Relaxed surfaces of Ni4GeO6 (P-3m1)

Miller indices refer to the conventional cell with roughly a = 5.8 Å, c = 14.3 Å. A slab's termination, or an adsorbate's site, needn't be the most stable one. Unless it was free, the lattice is the bulk crystal's, which may come from another functional.

A (10-10) slab (12 Ge, 48 Ni and 72 O atoms, net moment 24 μB), relaxed in r2SCAN+U with the first 62 atoms held:
132
Lattice="5.8856 0 0 0 14.343 0 0 0 29.2711" pbc="T T F"
Ni 1.448 2.33 11.224
Ni 4.437 2.33 11.224
Ni 1.476 9.589 11.24
Ni 4.41 9.589 11.24
O 1.465 13.147 11.234
O 4.42 13.147 11.234
O 0 3.666 11.934
Ni 2.943 0 12.087
O 2.943 3.533 12.087
Ni 0 7.171 12.087
O 2.943 10.81 12.087
O 0 10.677 12.24
O 1.465 1.196 12.94
O 4.42 1.196 12.94
Ni 1.476 4.754 12.934
Ni 4.41 4.754 12.934
Ni 1.448 12.013 12.95
Ni 4.437 12.013 12.95
O 1.341 8.487 13.012
O 4.545 8.487 13.012
Ge 0 0.643 13.786
Ni 2.943 2.33 13.813
O 0 5.965 13.786
Ge 0 9.578 13.786
Ni 2.943 9.589 13.781
O 2.943 13.147 13.793
O 0 13.204 13.786
O 2.943 5.856 13.937
Ni 1.471 7.171 14.636
Ni 4.414 7.171 14.636
O 1.339 10.677 14.559
O 4.547 10.677 14.559
O 1.604 3.666 14.712
O 4.282 3.666 14.712
O 0 8.487 15.334
O 2.943 1.139 15.485
O 0 1.196 15.478
Ni 0 4.754 15.49
Ge 2.943 4.765 15.485
O 2.943 8.378 15.485
Ni 0 12.013 15.458
Ge 2.943 13.7 15.485
Ni 1.495 2.33 16.321
Ni 4.391 2.33 16.321
O 1.602 5.856 16.259
O 4.283 5.856 16.259
Ni 1.467 9.589 16.337
Ni 4.418 9.589 16.337
O 1.477 13.147 16.331
O 4.408 13.147 16.331
O 2.943 3.666 17.031
Ni 0 0 17.184
O 0 3.533 17.184
Ni 2.943 7.171 17.184
O 0 10.81 17.184
O 2.943 10.677 17.337
O 1.477 1.196 18.037
O 4.408 1.196 18.037
Ni 1.467 4.754 18.031
Ni 4.418 4.754 18.031
Ni 1.495 12.013 18.047
Ni 4.391 12.013 18.047
O 0 3.679 7.093
Ni 2.943 7.305 7.159
O 2.943 10.977 7.269
O 1.52 1.146 7.849
O 4.366 1.146 7.849
Ni 1.372 4.614 7.87
Ni 4.513 4.614 7.87
O 1.608 8.466 7.897
O 4.278 8.466 7.897
Ni 1.537 12.125 8.053
Ni 4.349 12.125 8.053
O 2.943 5.816 8.348
Ni 0 2.116 8.45
Ge 2.943 9.662 8.57
Ge 2.943 0.763 8.684
Ni 0 9.477 8.678
O 0 5.903 8.834
O 0 13.015 8.759
O 2.943 13.237 8.795
O 1.546 10.623 9.441
O 4.34 10.623 9.441
Ni 1.476 7.184 9.548
Ni 4.41 7.184 9.548
O 1.383 3.721 9.65
O 4.502 3.721 9.65
O 2.943 8.495 10.184
O 0 1.148 10.374
Ge 0 4.748 10.39
Ni 2.943 4.751 10.424
O 0 8.373 10.375
Ni 2.943 12.041 10.409
Ge 0 13.726 10.376
O 2.943 1.219 10.465
O 1.341 5.887 11.146
O 4.545 5.887 11.146
O 1.596 8.479 18.095
O 4.29 8.479 18.095
Ge 2.943 0.628 18.827
O 2.943 5.955 18.833
Ni 0 2.386 18.879
Ge 2.943 9.544 18.852
Ni 0 9.573 18.876
O 0 13.138 18.882
O 0 5.821 19.042
O 2.943 13.212 18.953
O 1.605 10.664 19.641
O 4.281 10.664 19.641
O 1.361 3.643 19.771
O 4.524 3.643 19.771
Ni 1.429 7.126 19.78
Ni 4.457 7.126 19.78
O 2.943 8.415 20.386
Ni 2.943 4.84 20.545
O 0 1.089 20.617
O 2.943 1.258 20.581
O 0 8.525 20.614
Ge 0 13.642 20.581
Ni 2.943 11.835 20.681
Ge 0 4.862 20.783
Ni 1.396 2.374 21.229
Ni 4.489 2.374 21.229
O 1.435 5.812 21.29
O 4.451 5.812 21.29
Ni 1.538 9.505 21.373
Ni 4.347 9.505 21.373
O 1.421 13.123 21.474
O 4.465 13.123 21.474
Ni 2.943 14.126 21.833
O 0 3.412 22.011
O 2.943 10.504 22.139

A (10-10) slab (12 Ge, 48 Ni and 72 O atoms, net moment 24 μB), relaxed in r2SCAN+U with the first 56 atoms held:
132
Lattice="5.8856 0 0 0 14.343 0 0 0 29.1182" pbc="T T F"
Ni 1.448 2.33 11.224
Ni 4.437 2.33 11.224
Ni 1.476 9.589 11.24
Ni 4.41 9.589 11.24
O 1.465 13.147 11.234
O 4.42 13.147 11.234
O 0 3.666 11.934
Ni 2.943 0 12.087
O 2.943 3.533 12.087
Ni 0 7.171 12.087
O 2.943 10.81 12.087
O 0 10.677 12.24
O 1.465 1.196 12.94
O 4.42 1.196 12.94
Ni 1.476 4.754 12.934
Ni 4.41 4.754 12.934
Ni 1.448 12.013 12.95
Ni 4.437 12.013 12.95
O 1.341 8.487 13.012
O 4.545 8.487 13.012
Ge 0 0.643 13.786
Ni 2.943 2.33 13.813
O 0 5.965 13.786
Ge 0 9.578 13.786
Ni 2.943 9.589 13.781
O 2.943 13.147 13.793
O 0 13.204 13.786
O 2.943 5.856 13.937
Ni 1.471 7.171 14.636
Ni 4.414 7.171 14.636
O 1.339 10.677 14.559
O 4.547 10.677 14.559
O 1.604 3.666 14.712
O 4.282 3.666 14.712
O 0 8.487 15.334
O 2.943 1.139 15.485
O 0 1.196 15.478
Ni 0 4.754 15.49
Ge 2.943 4.765 15.485
O 2.943 8.378 15.485
Ni 0 12.013 15.458
Ge 2.943 13.7 15.485
Ni 1.495 2.33 16.321
Ni 4.391 2.33 16.321
O 1.602 5.856 16.259
O 4.283 5.856 16.259
Ni 1.467 9.589 16.337
Ni 4.418 9.589 16.337
O 1.477 13.147 16.331
O 4.408 13.147 16.331
O 2.943 3.666 17.031
Ni 0 0 17.184
O 0 3.533 17.184
Ni 2.943 7.171 17.184
O 0 10.81 17.184
O 2.943 10.677 17.337
O 0 3.692 7.108
Ni 2.943 7.343 7.141
O 0 10.983 7.11
O 2.943 10.796 7.227
Ni 0 0.095 7.423
O 1.505 1.178 7.821
O 4.381 1.178 7.821
Ni 1.371 4.692 7.855
Ni 4.515 4.692 7.855
Ni 1.456 11.898 7.872
Ni 4.43 11.898 7.872
O 1.605 8.409 7.952
O 4.28 8.409 7.952
O 2.943 5.795 8.299
Ni 0 9.607 8.515
Ni 0 2.38 8.621
Ge 2.943 9.624 8.608
O 2.943 13.17 8.612
Ge 2.943 0.603 8.676
O 0 5.886 8.839
O 0 13.126 8.777
O 1.594 10.639 9.502
O 4.292 10.639 9.502
O 1.357 3.686 9.617
O 4.528 3.686 9.617
Ni 1.461 7.224 9.567
Ni 4.424 7.224 9.567
O 2.943 8.467 10.228
Ni 2.943 11.992 10.339
O 0 1.17 10.364
O 2.943 1.194 10.374
Ni 2.943 4.74 10.402
Ge 0 4.773 10.404
O 0 8.358 10.403
Ge 0 13.73 10.45
O 1.357 5.855 11.134
O 4.529 5.855 11.134
O 1.471 1.197 18.012
O 4.415 1.197 18.012
Ni 1.449 4.756 18.074
Ni 4.437 4.756 18.074
Ni 1.495 12.046 18.051
Ni 4.39 12.046 18.051
O 1.611 8.474 18.161
O 4.275 8.474 18.161
Ni 0 9.582 18.834
O 0 13.12 18.847
Ge 2.943 0.687 18.872
Ni 0 2.336 18.895
O 2.943 5.993 18.866
Ge 2.943 9.588 18.854
O 2.943 13.236 18.872
O 0 5.85 19.051
O 1.605 10.691 19.633
O 4.281 10.691 19.633
O 1.349 3.639 19.793
O 4.536 3.639 19.793
Ni 1.433 7.082 19.817
Ni 4.452 7.082 19.817
O 2.943 1.26 20.535
O 0 0.981 20.58
Ni 2.943 4.79 20.568
O 2.943 8.588 20.567
Ni 2.943 12.295 20.63
Ge 0 13.504 20.643
O 0 8.541 20.657
Ge 0 4.764 20.832
Ni 1.4 2.234 21.21
Ni 4.486 2.234 21.21
Ni 1.444 9.639 21.229
Ni 4.442 9.639 21.229
O 1.422 5.791 21.3
O 4.464 5.791 21.3
O 1.39 12.91 21.47
O 4.495 12.91 21.47
O 0 3.322 22.014
